Relaxed structures: I4/mmm Bi2O2Se(103) on Pa-3 PtP2(110)

3 cells of Bi2O2Se(103) on 2 of PtP2(110), with [3-3-1] along [1-11]; the film is strained by −1.9% and −4.3% in the plane and +4.5% along its normal. The learned potential PET-MAD placed the film on the substrate, for up to three pairs of terminations. DFT then relaxed up to 6 Å on each side of the interface, with the rest of the substrate held and the rest of the film rigid, and the same atoms of each slab alone.

The interface (48 Bi, 48 O, 88 P, 44 Pt and 24 Se atoms), relaxed in r2SCAN+rVV10:
252
Lattice="5.7128 8.0792 0 -5.7128 8.0792 0 0 0 60.48" pbc="T T F"
P -2.155 8.994 7.564
P 3.558 8.994 7.564
P 2.208 4.768 8.276
P 2.208 12.847 8.276
Pt -0.107 0.213 8.531
P -2.124 3.024 8.506
Pt -0.107 8.292 8.531
P -2.124 11.103 8.506
Pt 0.047 3.969 8.563
Pt 0.047 12.048 8.563
P -3.516 8.157 9.167
P 2.197 8.157 9.167
P -0.633 6.109 9.34
P -0.633 14.188 9.34
Pt -2.838 6.041 10.294
Pt 2.874 6.041 10.294
P 0.661 2.872 10.445
P 0.661 10.951 10.445
P -0.654 1.165 10.515
P -0.654 9.244 10.515
Pt -2.871 10.087 10.541
Pt 2.842 10.087 10.541
P 0.617 6.07 11.184
P 0.617 14.149 11.184
P -2.233 4.07 11.532
P -2.233 12.15 11.532
Pt -0.002 4.056 12.407
P -2.236 7.157 12.392
P 3.477 7.157 12.392
Pt -0.001 8.055 12.433
Pt -0.002 12.135 12.407
Pt -0.001 16.134 12.433
P -3.496 8.92 12.467
P 2.217 8.92 12.467
P 2.228 4.04 13.309
P 2.228 12.119 13.309
P -0.628 2.02 13.553
P -0.628 10.099 13.553
P -0.628 5.171 14.441
Pt -2.856 6.059 14.441
Pt 2.856 6.059 14.441
P 0.628 6.947 14.441
Pt -2.856 10.099 14.441
Pt 2.856 10.099 14.441
P -0.628 13.251 14.441
P 0.628 15.027 14.441
P 0.628 2.02 15.329
P 0.628 10.099 15.329
P -2.229 8.079 15.573
P 3.484 8.079 15.573
Pt 0 0 16.461
P -2.229 3.152 16.461
Pt 0 4.04 16.461
P -3.484 4.928 16.461
P 2.228 4.928 16.461
Pt 0 8.079 16.461
P -2.229 11.231 16.461
Pt 0 12.119 16.461
P -3.484 8.079 17.349
P 2.228 8.079 17.349
P -0.628 6.059 17.593
P -0.628 14.139 17.593
P -0.628 1.132 18.481
P 0.628 2.908 18.481
Pt -2.856 6.059 18.481
Pt 2.856 6.059 18.481
P -0.628 9.211 18.481
Pt -2.856 10.099 18.481
Pt 2.856 10.099 18.481
P 0.628 10.987 18.481
P 0.628 6.059 19.369
P 0.628 14.139 19.369
P -2.228 4.04 19.613
P -2.228 12.119 19.613
Pt 0 0 20.501
Pt 0 4.04 20.501
P -2.228 7.191 20.501
P 3.484 7.191 20.501
Pt 0 8.079 20.501
P -3.484 8.967 20.501
P 2.228 8.967 20.501
Pt 0 12.119 20.501
P 2.228 4.04 21.389
P 2.228 12.119 21.389
P -0.628 2.02 21.632
P -0.628 10.099 21.632
P -0.628 5.171 22.52
Pt -2.856 6.059 22.52
Pt 2.856 6.059 22.52
P 0.628 6.947 22.52
Pt -2.856 10.099 22.52
Pt 2.856 10.099 22.52
P -0.628 13.251 22.52
P 0.628 15.027 22.52
P 0.628 2.02 23.408
P 0.628 10.099 23.408
P -2.229 8.079 23.652
P 3.484 8.079 23.652
P -2.231 3.174 24.521
Pt -0.008 4.056 24.538
Pt -0.002 8.071 24.547
P -2.216 11.27 24.49
P -3.48 4.958 24.577
P 2.23 4.963 24.567
Pt 0.003 12.151 24.551
Pt -0.004 16.134 24.555
P -3.494 8.039 25.415
P 2.216 8.068 25.431
P -0.623 6.062 25.748
P -0.608 14.145 25.784
Pt -2.858 10.089 26.403
P -0.666 1.12 26.549
P 0.606 2.866 26.473
P -0.662 9.214 26.549
Pt 2.829 10.102 26.489
P 0.598 10.971 26.511
Pt 2.844 6.1 26.642
Pt -2.878 6.08 26.657
P 0.656 6.019 27.573
P -2.174 3.978 27.736
P -2.202 12.056 27.688
P 0.634 14.146 27.659
P -3.512 9.06 28.398
Pt 0.01 0.16 28.536
Pt 0.081 3.813 28.468
Pt 0.009 8.066 28.527
P 2.142 9.098 28.546
Pt -0.021 11.906 28.523
P -2.199 7.272 28.721
P 3.528 7.357 28.711
P 2.157 3.102 29.182
P 2.112 11.342 29.226
O -0.179 4.56 30.434
O 2.417 11.846 30.691
O -0.978 12.042 30.784
Bi 0.538 6.808 31.058
Se -5.171 8.826 31.24
Bi 4.323 6.597 31.48
Bi -3.241 6.672 31.552
Bi -2.893 11.335 31.73
Se -1.317 8.734 31.842
Bi -1.159 3.422 31.869
Se 2.531 8.71 31.907
Bi 0.545 11.399 32.218
O 2.556 5.378 32.257
O -1.564 5.423 32.519
O 0.688 13.484 32.528
O 4.43 6.812 33.827
O -3.291 6.906 33.891
O 0.536 6.753 33.975
Se 0.548 3.423 34.356
Bi 2.429 5.778 34.509
Bi 0.59 8.894 34.586
Bi -3.22 9.035 34.602
Bi 4.306 9.01 34.577
Se -1.264 11.477 34.559
Bi -1.358 5.815 34.673
Se 2.474 11.434 34.701
Bi 0.567 13.985 34.734
O 2.499 8.018 35.441
O -5.148 8.117 35.435
O -1.367 8.087 35.442
O -3.243 9.38 36.827
O 0.565 9.38 36.827
O 4.374 9.38 36.827
Bi -1.339 3.556 37.511
Bi 2.469 3.556 37.511
Bi 0.565 11.635 37.511
Se -3.244 5.967 37.595
Se 0.565 5.967 37.595
Se -1.34 14.047 37.595
Bi -5.147 8.415 37.673
Bi -1.338 8.415 37.673
Bi 2.47 8.415 37.673
O 0.565 2.572 38.36
O -1.339 10.651 38.36
O 2.469 10.651 38.36
O -1.339 3.865 39.765
O 2.47 3.865 39.765
O 0.565 11.944 39.765
Bi -1.339 6.12 40.449
Bi 2.469 6.12 40.449
Bi 0.565 14.2 40.449
Se -3.244 8.532 40.533
Se 0.565 8.532 40.533
Se 4.373 8.532 40.533
Bi 0.566 2.901 40.611
Bi -1.338 10.98 40.611
Bi 2.47 10.98 40.611
O -3.243 5.136 41.298
O 0.565 5.136 41.298
O -1.339 13.215 41.298
O -1.339 6.43 42.703
O 2.47 6.43 42.703
O 0.565 14.509 42.703
Bi -5.148 8.685 43.387
Bi -1.339 8.685 43.387
Bi 2.469 8.685 43.387
Se -1.34 3.017 43.471
Bi -3.242 5.465 43.549
Bi 0.566 5.465 43.549
Se -3.244 11.096 43.471
Se 0.565 11.096 43.471
Bi -1.338 13.544 43.549
O -3.243 7.701 44.236
O 0.565 7.701 44.236
O 4.374 7.7 44.236
O 0.566 0.915 45.641
O -1.339 8.994 45.641
O 2.47 8.994 45.641
Bi 0.565 3.17 46.325
Bi -1.339 11.249 46.325
Bi 2.469 11.249 46.325
Se -1.34 5.582 46.41
Se 2.469 5.582 46.41
Se 0.565 13.661 46.41
Bi -3.242 8.03 46.487
Bi 0.566 8.03 46.487
Bi 4.375 8.03 46.487
O -1.339 2.186 47.174
O -3.243 10.265 47.174
O 0.565 10.265 47.174
O 0.565 3.523 48.55
O -1.339 11.603 48.55
O 2.469 11.603 48.55
Bi -3.243 5.751 49.185
Bi 0.565 5.751 49.185
Bi -1.339 13.83 49.185
Se -5.149 8.17 49.372
Se -1.34 8.17 49.372
Se 2.468 8.17 49.372
Bi -1.335 2.55 49.472
Bi -3.239 10.629 49.472
Bi 0.57 10.629 49.472
O -1.339 4.815 50.073
O 2.469 4.815 50.073
O 0.565 12.894 50.073
O -3.244 6.062 51.454
O 0.564 6.062 51.454
O -1.34 14.141 51.454
Se 0.566 2.765 52.051
Bi -3.238 8.165 52.118
Bi 0.571 8.165 52.118
Bi 4.379 8.165 52.118
Se -1.338 10.844 52.051
Se 2.47 10.844 52.051
Bi -1.338 5.019 52.291
Bi 2.471 5.019 52.291
Bi 0.566 13.099 52.291
O -5.147 7.335 52.956
O -1.338 7.335 52.956
O 2.47 7.335 52.956

The strained slab of I4/mmm Bi2O2Se(103) alone (48 Bi, 48 O and 24 Se atoms), relaxed in r2SCAN+rVV10:
120
Lattice="5.7128 8.0792 0 -5.7128 8.0792 0 0 0 35.84" pbc="T T F"
O 0.552 4.239 6.918
O -1.352 12.319 6.918
O 2.457 12.319 6.917
Bi -3.257 6.623 7.619
Bi 0.552 6.623 7.619
Bi 4.36 6.623 7.619
Bi -1.349 3.462 7.763
Se -5.161 8.798 7.849
Se -1.353 8.797 7.849
Se 2.456 8.798 7.849
Bi -3.253 11.541 7.763
Bi 0.555 11.541 7.763
O -1.352 5.525 8.469
O 2.456 5.526 8.469
O 0.552 13.605 8.469
O -3.259 6.788 9.825
O 0.55 6.788 9.825
O 4.358 6.787 9.825
Se 0.548 3.412 10.527
Bi -3.258 9.07 10.469
Bi 0.55 9.069 10.469
Bi 4.359 9.069 10.469
Se -1.356 11.491 10.526
Se 2.453 11.491 10.527
Bi -1.354 5.867 10.709
Bi 2.455 5.867 10.709
Bi 0.55 13.947 10.709
O -5.162 8.077 11.369
O -1.354 8.077 11.369
O 2.454 8.077 11.369
O -3.26 9.412 12.747
O 0.549 9.412 12.747
O 4.357 9.412 12.747
Bi -1.356 3.588 13.431
Bi 2.452 3.588 13.431
Bi 0.548 11.667 13.431
Se -3.261 6 13.515
Se 0.548 6 13.515
Se -1.356 14.079 13.515
Bi -5.163 8.448 13.593
Bi -1.355 8.448 13.593
Bi 2.454 8.448 13.593
O 0.548 2.604 14.28
O -1.356 10.683 14.28
O 2.453 10.683 14.28
O -1.356 3.898 15.685
O 2.453 3.897 15.685
O 0.549 11.977 15.685
Bi -1.356 6.153 16.369
Bi 2.452 6.153 16.369
Bi 0.548 14.232 16.369
Bi 0.549 2.933 16.531
Se -3.261 8.564 16.453
Se 0.548 8.564 16.453
Se 4.357 8.564 16.453
Bi -1.355 11.012 16.531
Bi 2.454 11.012 16.531
O -3.26 5.169 17.218
O 0.548 5.168 17.218
O -1.356 13.248 17.218
O -1.356 6.462 18.623
O 2.453 6.462 18.623
O 0.549 14.541 18.623
Bi -5.165 8.717 19.307
Bi -1.356 8.717 19.307
Bi 2.452 8.717 19.307
Se -1.356 3.05 19.391
Se -3.261 11.129 19.391
Se 0.548 11.129 19.391
Bi -3.259 5.498 19.469
Bi 0.549 5.498 19.469
Bi -1.355 13.577 19.469
O -3.26 7.733 20.156
O 0.548 7.733 20.156
O 4.357 7.733 20.156
O 0.549 0.947 21.561
O -1.356 9.026 21.561
O 2.453 9.026 21.561
Bi 0.548 3.202 22.245
Bi -1.356 11.282 22.245
Bi 2.452 11.282 22.245
Se -1.356 5.614 22.33
Se 2.452 5.614 22.33
Se 0.548 13.693 22.33
Bi -3.259 8.062 22.407
Bi 0.549 8.062 22.407
Bi 4.358 8.062 22.407
O -1.356 2.218 23.094
O -3.26 10.297 23.094
O 0.548 10.297 23.094
O 0.548 3.556 24.47
O -1.356 11.635 24.47
O 2.452 11.635 24.47
Bi -3.26 5.783 25.105
Bi 0.549 5.783 25.105
Bi -1.356 13.862 25.105
Se -5.165 8.202 25.292
Se -1.357 8.202 25.292
Se 2.452 8.202 25.292
Bi -1.351 2.582 25.392
Bi -3.256 10.661 25.392
Bi 0.553 10.661 25.392
O -1.356 4.847 25.993
O 2.453 4.847 25.993
O 0.548 12.926 25.993
O -3.261 6.095 27.374
O 0.548 6.095 27.374
O -1.357 14.174 27.374
Se 0.549 2.797 27.971
Bi -3.254 8.197 28.038
Bi 0.554 8.197 28.038
Bi 4.363 8.197 28.038
Se -1.355 10.876 27.971
Se 2.453 10.876 27.971
Bi -1.355 5.052 28.211
Bi 2.454 5.052 28.211
Bi 0.55 13.131 28.211
O -5.163 7.368 28.876
O -1.355 7.368 28.876
O 2.454 7.368 28.876
